Relaxed structures from a DFT study of SiH4 adsorbed on bare IrO2(110)

They can include metastable forms and reference structures, such as a clean host or a free molecule. Learned potentials proposed many of the starting structures, and made any amorphous part.

A slab (H4Ir36O72Si), relaxed in r2SCAN+rVV10 with the first 36 atoms held:
113
Lattice="11.395 0 0 -4.3741 10.5221 0 0 0 26" pbc="T T F"
O 0 0 5
O 8.767 1.754 5
O 6.139 3.507 5
O 3.51 5.261 5
O 0.882 7.015 5
O -1.746 8.768 5
O 2.398 0.747 6.21
Ir 4.383 0.877 6.21
Ir 10.081 0.877 6.21
O 6.369 1.006 6.21
O -0.23 2.501 6.21
Ir 1.755 2.631 6.21
Ir 7.453 2.631 6.21
O 3.741 2.76 6.21
O 8.537 4.255 6.21
Ir -0.873 4.384 6.21
Ir 4.824 4.384 6.21
O 1.113 4.513 6.21
O 5.908 6.008 6.21
Ir 2.196 6.138 6.21
Ir 7.894 6.138 6.21
O -1.516 6.267 6.21
O 3.28 7.762 6.21
Ir -0.432 7.891 6.21
Ir 5.266 7.891 6.21
O 7.251 8.021 6.21
O 0.652 9.516 6.21
Ir -3.06 9.645 6.21
Ir 2.638 9.645 6.21
O 4.623 9.774 6.21
O 0 0 7.419
O 8.767 1.754 7.419
O 6.139 3.507 7.419
O 3.51 5.261 7.419
O 0.882 7.015 7.419
O -1.746 8.768 7.419
O 4.247 0.672 8.124
O 1.619 2.421 8.122
O -0.992 4.209 8.126
O 7.756 5.932 8.127
O 5.149 7.713 8.126
O 2.496 9.439 8.122
O 6.74 1.563 9.277
Ir 3.029 1.69 9.341
O 4.113 3.316 9.277
Ir 0.402 3.442 9.335
O 1.486 5.068 9.277
Ir 9.157 5.207 9.349
O -1.152 6.822 9.285
Ir 6.549 6.947 9.349
O 7.624 8.57 9.285
Ir 3.906 8.707 9.335
O 4.992 10.332 9.277
Ir 1.28 10.46 9.341
O 1.942 0.064 9.447
Ir 8.724 1.691 9.368
O -0.685 1.818 9.441
Ir 6.097 3.445 9.368
O 8.083 3.575 9.433
Ir 3.469 5.197 9.368
O 5.455 5.329 9.433
Ir 0.837 6.948 9.369
O 2.824 7.08 9.441
Ir -1.79 8.703 9.37
O 0.196 8.833 9.447
Ir 6.977 10.455 9.369
O -0.816 4.462 10.547
O 5.315 7.973 10.547
O 4.444 0.968 10.561
O 1.811 2.712 10.555
O 7.891 6.133 10.589
O 2.691 9.727 10.555
O 8.668 1.603 11.32
O 6.039 3.358 11.321
O 3.409 5.111 11.32
O 0.787 6.865 11.319
O -1.844 8.621 11.32
O 6.919 10.377 11.319
Ir -0.973 4.216 12.441
Ir 5.149 7.735 12.44
O 2.295 0.587 12.525
Ir 4.274 0.714 12.465
O -0.331 2.342 12.518
Ir 1.651 2.465 12.458
O 8.452 4.072 12.501
O 5.773 5.861 12.501
O 3.172 7.608 12.518
Ir -0.535 7.727 12.545
O 0.543 9.359 12.525
Ir -3.172 9.487 12.545
Ir 2.525 9.485 12.458
Ir 9.972 0.716 12.552
O 6.261 0.849 12.598
Ir 7.348 2.468 12.55
O 3.637 2.6 12.598
Ir 4.715 4.225 12.55
O 1.007 4.351 12.594
Ir 2.089 5.975 12.552
Ir 7.782 5.97 12.626
O -1.601 6.098 12.574
O 7.127 7.877 12.574
O 4.513 9.615 12.594
O 8.668 1.608 13.716
O 6.054 3.381 13.718
O 3.414 5.114 13.716
O 0.792 6.881 13.713
O -1.859 8.599 13.714
O 6.933 10.387 13.713
H 7.379 5.365 14.073
Si 8.137 6.5 15.097
H -1.796 6.405 15.245
H 7.486 7.813 15.246
H 7.515 5.565 16.076

A slab (H4Ir36O72Si), relaxed in r2SCAN+rVV10 with the first 36 atoms held:
113
Lattice="11.395 0 0 -4.3741 10.5221 0 0 0 26" pbc="T T F"
O 0 0 5
O 8.767 1.754 5
O 6.139 3.507 5
O 3.51 5.261 5
O 0.882 7.015 5
O -1.746 8.768 5
O 2.398 0.747 6.21
Ir 4.383 0.877 6.21
Ir 10.081 0.877 6.21
O 6.369 1.006 6.21
O -0.23 2.501 6.21
Ir 1.755 2.631 6.21
Ir 7.453 2.631 6.21
O 3.741 2.76 6.21
O 8.537 4.255 6.21
Ir -0.873 4.384 6.21
Ir 4.824 4.384 6.21
O 1.113 4.513 6.21
O 5.908 6.008 6.21
Ir 2.196 6.138 6.21
Ir 7.894 6.138 6.21
O -1.516 6.267 6.21
O 3.28 7.762 6.21
Ir -0.432 7.891 6.21
Ir 5.266 7.891 6.21
O 7.251 8.021 6.21
O 0.652 9.516 6.21
Ir -3.06 9.645 6.21
Ir 2.638 9.645 6.21
O 4.623 9.774 6.21
O 0 0 7.419
O 8.767 1.754 7.419
O 6.139 3.507 7.419
O 3.51 5.261 7.419
O 0.882 7.015 7.419
O -1.746 8.768 7.419
O 4.257 0.687 8.114
O 1.678 2.511 8.127
O -0.963 4.251 8.127
O 7.778 5.965 8.129
O 5.177 7.756 8.127
O 2.557 9.528 8.127
O 6.742 1.583 9.298
Ir 3.057 1.697 9.337
O 4.13 3.326 9.298
Ir 0.415 3.461 9.335
O 1.498 5.09 9.306
O -1.141 6.842 9.313
O 7.638 8.587 9.313
Ir 3.919 8.726 9.334
O 5.007 10.351 9.306
Ir 1.276 10.488 9.337
O 1.957 0.084 9.411
Ir 8.734 1.709 9.369
O -0.672 1.839 9.416
Ir 6.11 3.464 9.37
O 8.095 3.592 9.416
Ir 3.482 5.214 9.369
Ir 9.167 5.224 9.351
O 5.466 5.346 9.416
Ir 0.85 6.973 9.365
Ir 6.561 6.962 9.351
O 2.838 7.1 9.416
Ir -1.776 8.723 9.379
O 0.208 8.854 9.411
Ir 6.995 10.476 9.365
O 4.362 0.845 10.541
O -0.822 4.448 10.546
O 5.305 7.963 10.546
O 1.814 2.7 10.553
O 7.879 6.115 10.588
O 2.679 9.726 10.553
O 8.688 1.653 11.322
O 6.066 3.399 11.329
O 3.449 5.149 11.322
O 0.845 6.936 11.318
O 6.962 10.458 11.318
O -1.808 8.676 11.353
Ir -0.941 4.245 12.442
Ir 5.164 7.776 12.442
O -0.297 2.376 12.539
Ir 1.692 2.5 12.463
O -1.546 6.133 12.53
O 3.19 7.652 12.539
Ir -0.462 7.751 12.547
O 7.139 7.941 12.53
Ir 2.541 9.536 12.463
Ir -3.178 9.564 12.547
O 2.316 0.632 12.605
Ir 9.986 0.763 12.553
O 6.287 0.897 12.607
Ir 7.369 2.512 12.564
O 3.672 2.642 12.607
O 8.479 4.125 12.551
Ir 4.747 4.262 12.564
O 1.045 4.383 12.565
O 5.811 5.906 12.551
Ir 2.128 6.007 12.553
Ir 7.826 6.036 12.645
O 0.577 9.396 12.605
O 4.528 9.662 12.565
Ir 4.306 0.76 12.66
O 8.694 1.65 13.722
O 6.072 3.407 13.731
O 3.442 5.154 13.722
O 0.815 6.873 13.721
O 6.916 10.406 13.721
O -1.944 8.472 13.848
H 4.288 0.733 14.232
H 7.577 5.664 14.181
Si -2.773 7.229 14.597
H -1.808 6.437 15.383
H 7.52 7.816 15.383

A slab (H4Ir36O72Si), relaxed in r2SCAN+rVV10 with the first 36 atoms held:
113
Lattice="11.395 0 0 -4.3741 10.5221 0 0 0 26" pbc="T T F"
O 0 0 5
O 8.767 1.754 5
O 6.139 3.507 5
O 3.51 5.261 5
O 0.882 7.015 5
O -1.746 8.768 5
O 2.398 0.747 6.21
Ir 4.383 0.877 6.21
Ir 10.081 0.877 6.21
O 6.369 1.006 6.21
O -0.23 2.501 6.21
Ir 1.755 2.631 6.21
Ir 7.453 2.631 6.21
O 3.741 2.76 6.21
O 8.537 4.255 6.21
Ir -0.873 4.384 6.21
Ir 4.824 4.384 6.21
O 1.113 4.513 6.21
O 5.908 6.008 6.21
Ir 2.196 6.138 6.21
Ir 7.894 6.138 6.21
O -1.516 6.267 6.21
O 3.28 7.762 6.21
Ir -0.432 7.891 6.21
Ir 5.266 7.891 6.21
O 7.251 8.021 6.21
O 0.652 9.516 6.21
Ir -3.06 9.645 6.21
Ir 2.638 9.645 6.21
O 4.623 9.774 6.21
O 0 0 7.419
O 8.767 1.754 7.419
O 6.139 3.507 7.419
O 3.51 5.261 7.419
O 0.882 7.015 7.419
O -1.746 8.768 7.419
O 4.252 0.67 8.123
O 1.648 2.472 8.127
O -1.007 4.187 8.127
O 7.789 5.977 8.127
O 5.132 7.697 8.122
O 2.503 9.444 8.125
O 6.741 1.561 9.273
Ir 3.031 1.688 9.335
O 4.114 3.316 9.277
Ir 0.387 3.45 9.349
O 1.472 5.069 9.291
O -1.143 6.814 9.298
Ir 6.536 6.954 9.335
O 7.624 8.578 9.283
Ir 3.908 8.706 9.342
O 4.994 10.331 9.274
Ir 1.284 10.458 9.344
O 1.947 0.065 9.439
Ir 8.725 1.69 9.363
O -0.683 1.818 9.425
Ir 6.097 3.443 9.363
O 8.081 3.574 9.427
Ir 3.463 5.199 9.36
Ir 9.174 5.191 9.351
O 5.453 5.328 9.432
Ir 0.836 6.951 9.375
O 2.822 7.082 9.448
Ir -1.784 8.701 9.374
Ir 6.981 10.457 9.36
O 0.2 8.833 9.454
O 1.81 2.704 10.544
O 4.431 0.947 10.558
O -0.907 4.339 10.59
O 7.938 6.216 10.551
O 5.318 7.966 10.555
O 2.695 9.726 10.566
O 8.661 1.602 11.316
O 6.044 3.349 11.313
O 3.44 5.123 11.307
O 0.782 6.856 11.34
O -1.836 8.646 11.339
O 6.904 10.373 11.309
Ir 1.647 2.425 12.434
Ir 7.748 5.952 12.446
Ir 4.271 0.682 12.466
Ir 9.948 0.701 12.546
O -0.326 2.305 12.537
Ir 7.334 2.449 12.549
Ir 4.714 4.188 12.542
O 1.039 4.309 12.537
O 5.779 5.831 12.532
Ir 2.126 5.922 12.532
Ir -0.555 7.716 12.536
Ir 5.132 7.711 12.458
Ir -3.227 9.492 12.539
Ir 2.514 9.464 12.477
O 2.283 0.565 12.555
O 6.254 0.829 12.577
O 3.628 2.569 12.567
O 8.395 4.088 12.551
Ir -0.985 4.213 12.643
O -1.676 6.117 12.591
O 3.158 7.587 12.582
O 7.117 7.843 12.597
O 0.546 9.333 12.613
O 4.501 9.599 12.581
O 8.652 1.581 13.717
O 6.021 3.325 13.715
O 3.409 5.069 13.71
O 6.882 10.352 13.715
O 0.665 6.631 13.849
O -1.851 8.664 13.831
H -1.244 3.815 14.172
H -2.249 8.076 14.486
Si -0.162 5.369 14.569
H 0.792 4.583 15.376
H -1.248 5.969 15.382

A slab (H4Ir36O72Si), relaxed in rev-vdW-DF2 with the first 36 atoms held:
113
Lattice="11.4679 0 0 -4.4021 10.5894 0 0 0 26.1664" pbc="T T F"
O 0 0 5.032
O 8.823 1.765 5.032
O 6.178 3.529 5.032
O 3.533 5.295 5.032
O 0.888 7.06 5.032
O -1.757 8.824 5.032
O 2.413 0.752 6.25
Ir 4.411 0.883 6.25
Ir 10.146 0.883 6.25
O 6.41 1.012 6.25
O -0.232 2.517 6.25
Ir 1.766 2.648 6.25
Ir 7.501 2.648 6.25
O 3.765 2.778 6.25
O 8.592 4.282 6.25
Ir -0.879 4.412 6.25
Ir 4.855 4.412 6.25
O 1.12 4.542 6.25
O 5.946 6.046 6.25
Ir 2.21 6.177 6.25
Ir 7.944 6.177 6.25
O -1.526 6.307 6.25
O 3.301 7.812 6.25
Ir -0.435 7.941 6.25
Ir 5.3 7.941 6.25
O 7.297 8.072 6.25
O 0.656 9.577 6.25
Ir -3.08 9.707 6.25
Ir 2.655 9.707 6.25
O 4.653 9.837 6.25
O 0 0 7.467
O 8.823 1.765 7.467
O 6.178 3.529 7.467
O 3.533 5.295 7.467
O 0.888 7.06 7.467
O -1.757 8.824 7.467
O 4.249 0.639 8.189
O 1.604 2.399 8.188
O -1.039 4.18 8.193
O 7.778 5.927 8.196
O 5.146 7.704 8.193
O 2.488 9.462 8.188
O 6.767 1.55 9.322
O 4.124 3.314 9.322
O 1.479 5.077 9.321
O -1.174 6.842 9.33
O 7.657 8.602 9.33
O 5.009 10.374 9.321
Ir 3.032 1.677 9.408
Ir 8.764 1.677 9.43
Ir 0.388 3.44 9.403
Ir 6.12 3.443 9.431
Ir 3.475 5.207 9.43
Ir 9.202 5.215 9.417
Ir 0.827 6.969 9.432
Ir 6.574 6.97 9.417
Ir -1.817 8.735 9.432
Ir 3.915 8.738 9.403
Ir 1.272 10.503 9.407
Ir 7.006 10.499 9.432
O 1.939 0.04 9.531
O -0.706 1.805 9.527
O 8.118 3.573 9.517
O 5.473 5.338 9.517
O 2.825 7.101 9.527
O 0.181 8.865 9.532
O 4.459 0.954 10.632
O 1.811 2.71 10.628
O -0.827 4.477 10.618
O 5.339 8.014 10.618
O 2.696 9.772 10.627
O 7.931 6.158 10.665
O 8.697 1.57 11.396
O 6.049 3.337 11.397
O 3.402 5.103 11.396
O 0.766 6.87 11.397
O -1.882 8.637 11.396
O 6.938 10.403 11.397
Ir -1.006 4.194 12.534
Ir 5.147 7.74 12.534
O 2.283 0.549 12.637
Ir 4.271 0.672 12.561
Ir 10.006 0.674 12.639
O -0.358 2.315 12.63
Ir 1.632 2.434 12.555
Ir 7.365 2.438 12.635
O 8.482 4.054 12.596
Ir 4.715 4.207 12.635
O 5.777 5.859 12.596
Ir 2.071 5.968 12.639
O 3.163 7.617 12.63
Ir -0.57 7.731 12.631
O 0.518 9.379 12.637
Ir -3.222 9.501 12.632
Ir 2.509 9.501 12.555
O 6.268 0.806 12.703
O 3.629 2.567 12.703
O 0.982 4.328 12.701
Ir 7.801 5.962 12.709
O -1.643 6.086 12.674
O 7.138 7.879 12.675
O 4.507 9.627 12.701
O 8.693 1.574 13.808
O 6.068 3.365 13.809
O 3.406 5.102 13.808
O 0.764 6.877 13.806
O -1.906 8.602 13.807
O 6.945 10.405 13.806
H 7.384 5.342 14.164
Si 8.147 6.473 15.216
H -1.849 6.378 15.361
H 7.495 7.795 15.367
H 7.516 5.521 16.184

A slab (H4Ir36O72Si), relaxed in vdW-DF2 with the first 36 atoms held:
113
Lattice="11.7722 0 0 -4.5189 10.8703 0 0 0 26.8606" pbc="T T F"
O 0 0 5.165
O 9.057 1.812 5.165
O 6.342 3.623 5.165
O 3.626 5.435 5.165
O 0.911 7.247 5.165
O -1.804 9.058 5.165
O 2.477 0.772 6.416
Ir 4.528 0.906 6.416
Ir 10.415 0.906 6.416
O 6.58 1.039 6.416
O -0.238 2.584 6.416
Ir 1.813 2.718 6.416
Ir 7.7 2.718 6.416
O 3.865 2.851 6.416
O 8.82 4.396 6.416
Ir -0.902 4.529 6.416
Ir 4.984 4.529 6.416
O 1.15 4.662 6.416
O 6.104 6.207 6.416
Ir 2.269 6.341 6.416
Ir 8.155 6.341 6.416
O -1.566 6.474 6.416
O 3.389 8.019 6.416
Ir -0.446 8.152 6.416
Ir 5.44 8.152 6.416
O 7.491 8.287 6.416
O 0.674 9.831 6.416
Ir -3.161 9.964 6.416
Ir 2.725 9.964 6.416
O 4.776 10.098 6.416
O 0 0 7.665
O 9.057 1.812 7.665
O 6.342 3.623 7.665
O 3.626 5.435 7.665
O 0.911 7.247 7.665
O -1.804 9.058 7.665
O 4.394 0.704 8.414
O 1.679 2.512 8.413
O -1.039 4.335 8.418
O 8.017 6.134 8.42
O 5.313 7.952 8.418
O 2.587 9.761 8.413
O 6.965 1.617 9.601
O 4.25 3.429 9.601
O 1.536 5.24 9.6
O -1.186 7.052 9.606
O 7.878 8.859 9.606
O 5.161 10.676 9.6
Ir 3.132 1.751 9.667
Ir 9.016 1.75 9.687
Ir 0.417 3.561 9.664
Ir 6.301 3.563 9.688
Ir 3.586 5.374 9.687
Ir 9.468 5.379 9.675
Ir 0.87 7.185 9.689
Ir 6.763 7.184 9.675
Ir -1.845 8.997 9.689
Ir 4.04 8.999 9.664
Ir 1.326 10.811 9.667
Ir 7.212 10.808 9.689
O 2.011 0.073 9.768
O -0.704 1.884 9.764
O 8.354 3.696 9.757
O 5.637 5.509 9.757
O 2.922 7.32 9.764
O 0.207 9.132 9.768
O 4.583 0.987 10.928
O 1.864 2.791 10.925
O -0.843 4.606 10.917
O 5.488 8.236 10.917
O 2.773 10.039 10.925
O 8.156 6.342 10.951
O 8.969 1.674 11.71
O 6.251 3.488 11.71
O 3.534 5.301 11.71
O 0.829 7.117 11.711
O -1.889 8.931 11.71
O 7.165 10.745 11.711
Ir 4.432 0.762 12.916
Ir 1.721 2.571 12.912
Ir -0.989 4.377 12.893
Ir 5.332 8.014 12.893
Ir 2.624 9.823 12.912
O 2.39 0.635 13.007
Ir 10.318 0.762 12.996
O -0.323 2.447 13.003
Ir 7.606 2.575 12.99
O 8.747 4.239 12.959
Ir 4.888 4.389 12.99
O 5.987 6.081 12.96
Ir 2.173 6.197 12.996
Ir 8.061 6.2 12.984
O -1.642 6.322 13.028
O 3.295 7.888 13.003
Ir -0.538 8.009 12.989
O 7.38 8.158 13.027
O 0.58 9.698 13.006
Ir -3.259 9.825 12.988
O 6.482 0.897 13.062
O 3.771 2.707 13.062
O 1.053 4.513 13.063
O 4.674 9.952 13.063
O 8.972 1.69 14.188
O 6.268 3.513 14.187
O 3.546 5.31 14.189
O 0.825 7.121 14.188
O -1.91 8.901 14.19
O 7.171 10.743 14.188
H 7.842 5.872 14.686
Si 8.383 6.674 15.944
H -1.925 6.609 15.955
H 7.768 8.005 15.956
H 7.768 5.755 16.921

A slab (H4Ir36O72Si), relaxed in RPBE with the first 36 atoms held:
113
Lattice="11.5876 0 0 -4.448 10.6999 0 0 0 26.4394" pbc="T T F"
O 0 0 5.085
O 8.915 1.784 5.085
O 6.243 3.566 5.085
O 3.569 5.35 5.085
O 0.897 7.134 5.085
O -1.776 8.916 5.085
O 2.438 0.76 6.315
Ir 4.457 0.892 6.315
Ir 10.251 0.892 6.315
O 6.477 1.023 6.315
O -0.234 2.543 6.315
Ir 1.785 2.675 6.315
Ir 7.579 2.675 6.315
O 3.804 2.807 6.315
O 8.681 4.327 6.315
Ir -0.888 4.458 6.315
Ir 4.905 4.458 6.315
O 1.132 4.589 6.315
O 6.008 6.109 6.315
Ir 2.233 6.242 6.315
Ir 8.027 6.242 6.315
O -1.542 6.373 6.315
O 3.335 7.893 6.315
Ir -0.439 8.024 6.315
Ir 5.355 8.024 6.315
O 7.373 8.157 6.315
O 0.663 9.677 6.315
Ir -3.112 9.808 6.315
Ir 2.683 9.808 6.315
O 4.701 9.939 6.315
O 0 0 7.544
O 8.915 1.784 7.544
O 6.243 3.566 7.544
O 3.569 5.35 7.544
O 0.897 7.134 7.544
O -1.776 8.916 7.544
O 4.336 0.709 8.276
O 1.662 2.487 8.274
O -1.005 4.294 8.281
O 7.899 6.049 8.288
O 5.248 7.853 8.281
O 2.556 9.622 8.274
O 6.863 1.604 9.462
Ir 3.089 1.732 9.51
Ir 8.88 1.733 9.537
O 4.191 3.386 9.462
Ir 0.416 3.514 9.505
Ir 6.209 3.517 9.539
O 1.519 5.168 9.462
Ir 3.537 5.299 9.537
Ir 9.321 5.311 9.527
O -1.162 6.953 9.472
Ir 0.862 7.08 9.539
Ir 6.672 7.079 9.527
O 7.763 8.729 9.472
Ir -1.81 8.865 9.54
Ir 3.983 8.866 9.505
O 5.086 10.52 9.462
Ir 7.104 10.647 9.539
Ir 1.311 10.65 9.51
O 1.984 0.079 9.602
O -0.688 1.862 9.597
O 8.227 3.649 9.595
O 5.557 5.431 9.594
O 2.881 7.212 9.597
O 0.209 8.996 9.603
O 1.835 2.748 10.746
O -0.833 4.529 10.742
O 5.399 8.102 10.742
O 2.73 9.882 10.746
O 4.514 0.976 10.752
O 8.03 6.246 10.795
O 8.843 1.67 11.533
O 6.167 3.455 11.535
O 3.493 5.24 11.533
O 0.829 7.024 11.533
O -1.846 8.811 11.534
O 7.065 10.595 11.533
Ir 4.374 0.766 12.702
Ir 1.706 2.548 12.695
Ir -0.96 4.328 12.679
Ir 5.262 7.908 12.679
Ir 2.595 9.686 12.695
O 2.366 0.645 12.803
Ir 10.169 0.769 12.793
O -0.304 2.43 12.798
Ir 7.499 2.549 12.791
O 8.631 4.183 12.783
Ir 4.82 4.336 12.791
O 5.894 6.008 12.785
Ir 2.152 6.119 12.793
O -1.599 6.233 12.847
O 3.258 7.785 12.799
Ir -0.516 7.901 12.787
O 7.266 8.049 12.847
O 0.585 9.566 12.804
Ir -3.197 9.69 12.787
O 6.389 0.897 12.857
O 3.721 2.677 12.857
O 1.047 4.459 12.856
Ir 7.94 6.111 12.888
O 4.612 9.811 12.856
O 8.836 1.666 13.969
O 6.179 3.471 13.971
O 3.491 5.232 13.969
O 0.833 7.038 13.966
O -1.864 8.783 13.967
O 7.076 10.604 13.966
H 7.534 5.503 14.348
Si 8.271 6.606 15.441
H -1.848 6.522 15.624
H 7.625 7.927 15.622
H 7.627 5.636 16.388

A slab (H4Ir36O72Si), relaxed in rev-vdW-DF2 with the first 36 atoms held:
113
Lattice="11.4679 0 0 -4.4021 10.5894 0 0 0 26.1664" pbc="T T F"
O 0 0 5.032
O 8.823 1.765 5.032
O 6.178 3.529 5.032
O 3.533 5.295 5.032
O 0.888 7.06 5.032
O -1.757 8.824 5.032
O 2.413 0.752 6.25
Ir 4.411 0.883 6.25
Ir 10.146 0.883 6.25
O 6.41 1.012 6.25
O -0.232 2.517 6.25
Ir 1.766 2.648 6.25
Ir 7.501 2.648 6.25
O 3.765 2.778 6.25
O 8.592 4.282 6.25
Ir -0.879 4.412 6.25
Ir 4.855 4.412 6.25
O 1.12 4.542 6.25
O 5.946 6.046 6.25
Ir 2.21 6.177 6.25
Ir 7.944 6.177 6.25
O -1.526 6.307 6.25
O 3.301 7.812 6.25
Ir -0.435 7.941 6.25
Ir 5.3 7.941 6.25
O 7.297 8.072 6.25
O 0.656 9.577 6.25
Ir -3.08 9.707 6.25
Ir 2.655 9.707 6.25
O 4.653 9.837 6.25
O 0 0 7.467
O 8.823 1.765 7.467
O 6.178 3.529 7.467
O 3.533 5.295 7.467
O 0.888 7.06 7.467
O -1.757 8.824 7.467
O 4.259 0.646 8.189
O 1.623 2.439 8.194
O -1.036 4.18 8.197
O 7.807 5.964 8.194
O 5.146 7.718 8.189
O 2.5 9.476 8.191
O 6.778 1.562 9.323
O 4.133 3.327 9.327
O 1.475 5.092 9.341
O -1.158 6.848 9.347
O 7.667 8.622 9.332
O 5.02 10.387 9.325
Ir 3.044 1.689 9.403
Ir 8.774 1.69 9.428
Ir 0.385 3.461 9.417
Ir 6.129 3.455 9.427
Ir 3.479 5.223 9.424
Ir 9.224 5.216 9.419
Ir 0.834 6.986 9.438
Ir 6.571 6.987 9.403
Ir -1.802 8.747 9.437
Ir 3.926 8.752 9.409
Ir 1.285 10.515 9.411
Ir 7.019 10.513 9.423
O 1.952 0.054 9.522
O -0.695 1.818 9.507
O 8.125 3.585 9.507
O 5.48 5.351 9.515
O 2.832 7.118 9.528
O 0.193 8.879 9.533
O 4.46 0.952 10.629
O 1.827 2.724 10.616
O 7.989 6.259 10.621
O 5.35 8.017 10.627
O 2.709 9.785 10.637
O -0.911 4.369 10.667
O 8.706 1.596 11.395
O 6.071 3.357 11.393
O 3.452 5.143 11.388
O 0.777 6.887 11.418
O -1.856 8.686 11.419
O 6.94 10.422 11.389
Ir 1.651 2.422 12.531
Ir 7.785 5.979 12.542
Ir 4.289 0.669 12.565
Ir 10.002 0.69 12.633
O -0.333 2.305 12.634
Ir 7.371 2.451 12.636
Ir 4.734 4.2 12.631
O 1.038 4.317 12.637
Ir 2.129 5.947 12.619
O 5.809 5.86 12.647
Ir -0.568 7.75 12.624
Ir 5.152 7.747 12.558
Ir -3.257 9.537 12.626
Ir 2.518 9.507 12.577
O 2.291 0.555 12.663
O 6.282 0.814 12.686
O 3.64 2.564 12.677
O 8.437 4.107 12.651
Ir -1.001 4.225 12.729
O -1.698 6.143 12.689
O 3.169 7.623 12.689
O 7.148 7.878 12.702
O 0.54 9.377 12.713
O 4.515 9.643 12.689
O 8.703 1.584 13.812
O 6.052 3.334 13.81
O 3.422 5.087 13.806
O 6.916 10.406 13.81
O 0.662 6.662 13.938
O -1.876 8.701 13.925
H -1.274 3.805 14.264
H -2.286 8.095 14.574
Si -0.17 5.386 14.671
H 0.795 4.601 15.478
H -1.26 5.995 15.486

A slab (H4Ir36O72Si), relaxed in vdW-DF2 with the first 36 atoms held:
113
Lattice="11.7722 0 0 -4.5189 10.8703 0 0 0 26.8606" pbc="T T F"
O 0 0 5.165
O 9.057 1.812 5.165
O 6.342 3.623 5.165
O 3.626 5.435 5.165
O 0.911 7.247 5.165
O -1.804 9.058 5.165
O 2.477 0.772 6.416
Ir 4.528 0.906 6.416
Ir 10.415 0.906 6.416
O 6.58 1.039 6.416
O -0.238 2.584 6.416
Ir 1.813 2.718 6.416
Ir 7.7 2.718 6.416
O 3.865 2.851 6.416
O 8.82 4.396 6.416
Ir -0.902 4.529 6.416
Ir 4.984 4.529 6.416
O 1.15 4.662 6.416
O 6.104 6.207 6.416
Ir 2.269 6.341 6.416
Ir 8.155 6.341 6.416
O -1.566 6.474 6.416
O 3.389 8.019 6.416
Ir -0.446 8.152 6.416
Ir 5.44 8.152 6.416
O 7.491 8.287 6.416
O 0.674 9.831 6.416
Ir -3.161 9.964 6.416
Ir 2.725 9.964 6.416
O 4.776 10.098 6.416
O 0 0 7.665
O 9.057 1.812 7.665
O 6.342 3.623 7.665
O 3.626 5.435 7.665
O 0.911 7.247 7.665
O -1.804 9.058 7.665
O 4.397 0.701 8.412
O 1.691 2.541 8.417
O -1.038 4.328 8.422
O 8.04 6.161 8.418
O 5.308 7.96 8.412
O 2.592 9.764 8.415
O 6.966 1.615 9.596
O 4.251 3.428 9.598
O 1.523 5.24 9.613
O -1.179 7.043 9.62
O 7.879 8.863 9.606
O 5.161 10.675 9.598
Ir 3.134 1.748 9.66
Ir 9.017 1.75 9.684
O -0.703 1.883 9.749
Ir 0.402 3.571 9.679
Ir 6.302 3.561 9.682
O 8.352 3.696 9.749
Ir 3.581 5.376 9.677
Ir 9.482 5.367 9.68
Ir 0.867 7.187 9.694
Ir 6.755 7.187 9.661
Ir -1.84 8.994 9.693
Ir 4.04 8.999 9.668
Ir 1.329 10.808 9.669
Ir 7.216 10.807 9.678
O 2.015 0.071 9.761
O 5.636 5.509 9.753
O 2.918 7.323 9.768
O 0.209 9.131 9.773
O 4.573 0.967 10.925
O 1.867 2.784 10.91
O 8.191 6.41 10.916
O 5.485 8.219 10.923
O 2.774 10.035 10.934
O -0.931 4.491 10.96
O 8.961 1.674 11.707
O 6.257 3.48 11.704
O 3.57 5.315 11.696
O 0.822 7.107 11.733
O -1.882 8.953 11.733
O 7.146 10.735 11.699
Ir 4.429 0.726 12.917
Ir 1.722 2.527 12.879
Ir 8.021 6.178 12.892
Ir 5.318 7.992 12.911
Ir 2.612 9.797 12.931
O 2.374 0.613 13.021
Ir 10.293 0.751 12.988
O 6.475 0.874 13.046
O -0.313 2.408 13.004
Ir 7.593 2.556 12.991
O 3.765 2.672 13.031
Ir 4.89 4.35 12.984
O 8.688 4.256 13.02
O 1.099 4.47 12.988
Ir 2.22 6.138 12.969
O 5.993 6.053 13.008
O -1.72 6.35 13.049
Ir -0.559 7.996 12.972
Ir -3.322 9.837 12.979
O 4.661 9.938 13.049
Ir -0.996 4.382 13.096
O 3.282 7.861 13.052
O 7.366 8.129 13.06
O 0.581 9.664 13.074
O 8.959 1.663 14.19
O 6.237 3.459 14.187
O 3.541 5.257 14.18
O 7.124 10.722 14.186
O 0.697 6.855 14.336
O -1.895 8.986 14.315
H -1.243 4.001 14.656
H -2.302 8.397 14.974
Si -0.126 5.593 15.102
H 0.822 4.791 15.889
H -1.216 6.177 15.908
